Relaxed crystal structures

CaHgO2 (C2/m), relaxed in r2SCAN+rVV10:
{"group": "C2/m", "cell": {"a": 6.064, "b": 3.551, "c": 6.084, "beta": 96.35}, "sites": [["Hg", "2a", 0, 0, 0], ["Ca", "2d", 0, 0.5, 0.5], ["O", "4i", 0.1482, 0, 0.3057]]}

TlGaO2 (I-42d), relaxed in r2SCAN:
{"group": "I-42d", "cell": {"a": 5.687, "c": 7.905}, "sites": [["Ga", "4a", 0, 0, 0], ["Tl", "4b", 0, 0, 0.5], ["O", "8d", 0.1125, 0.25, 0.125]]}

TlGaO2 (C2), relaxed in r2SCAN+rVV10:
{"group": "C2", "cell": {"a": 10.089, "b": 5.357, "c": 5.747, "beta": 127.74}, "sites": [["Ga", "4c", 0.1266, 0, 0.8747], ["Tl", "4c", 0.6265, 0.0122, 0.3759], ["O", "2a", 0, 0.9412, 0], ["O", "2b", 0, 0.8627, 0.5], ["O", "4c", 0.1715, 0.3331, 0.874]]}

TlGaO2 (P212121), relaxed in r2SCAN+rVV10:
{"group": "P2_12_12_1", "cell": {"a": 5.642, "b": 5.566, "c": 7.941}, "sites": [["Ga", "4a", 0.9794, 0.2113, 0.1269], ["Tl", "4a", 0.9683, 0.237, 0.6312], ["O", "4a", 0.2037, 0.3498, 0.9911], ["O", "4a", 0.9195, 0.408, 0.3088]]}

TlInO2 (Ima2), relaxed in r2SCAN:
{"group": "Ima2", "cell": {"a": 6.12, "b": 8.596, "c": 5.646}, "sites": [["In", "4b", 0.25, 0.1289, 0], ["Tl", "4b", 0.25, 0.621, 0.0327], ["O", "4a", 0, 0, 0.8509], ["O", "4b", 0.25, 0.1483, 0.3615]]}

TlBO2 (R-3), relaxed in r2SCAN+rVV10:
{"group": "R-3", "cell": {"a": 13.176, "c": 7.486}, "sites": [["Tl", "18f", 0.5417, 0.0104, 0.256], ["B", "18f", 0.8865, 0.9892, 0.3097], ["O", "18f", 0.782, 0.9802, 0.3202], ["O", "18f", 0.109, 0.0102, 0.3039]]}

TlGaO2 (R32), relaxed in r2SCAN+rVV10:
{"group": "R32", "cell": {"a": 5.421, "c": 14.457}, "sites": [["Tl", "6c", 0, 0, 0.3749], ["Ga", "6c", 0, 0, 0.1265], ["O", "3a", 0, 0, 0], ["O", "9e", 0.3528, 0, 0.5]]}

RbBiO2 (Pbcn), relaxed in r2SCAN+rVV10:
{"group": "Pbcn", "cell": {"a": 7.034, "b": 7.789, "c": 5.936}, "sites": [["Bi", "4c", 0, 0.1061, 0.25], ["Rb", "4c", 0, 0.62, 0.25], ["O", "8d", 0.1764, 0.0647, 0.5766]]}

RbBiO2 (Pbcm), relaxed in r2SCAN+rVV10:
{"group": "Pbcm", "cell": {"a": 7.495, "b": 7.81, "c": 5.965}, "sites": [["Bi", "4d", 0.3886, 0.3831, 0.25], ["Rb", "4d", 0.1085, 0.9132, 0.25], ["O", "4c", 0.2456, 0.25, 0], ["O", "4d", 0.2276, 0.585, 0.25]]}
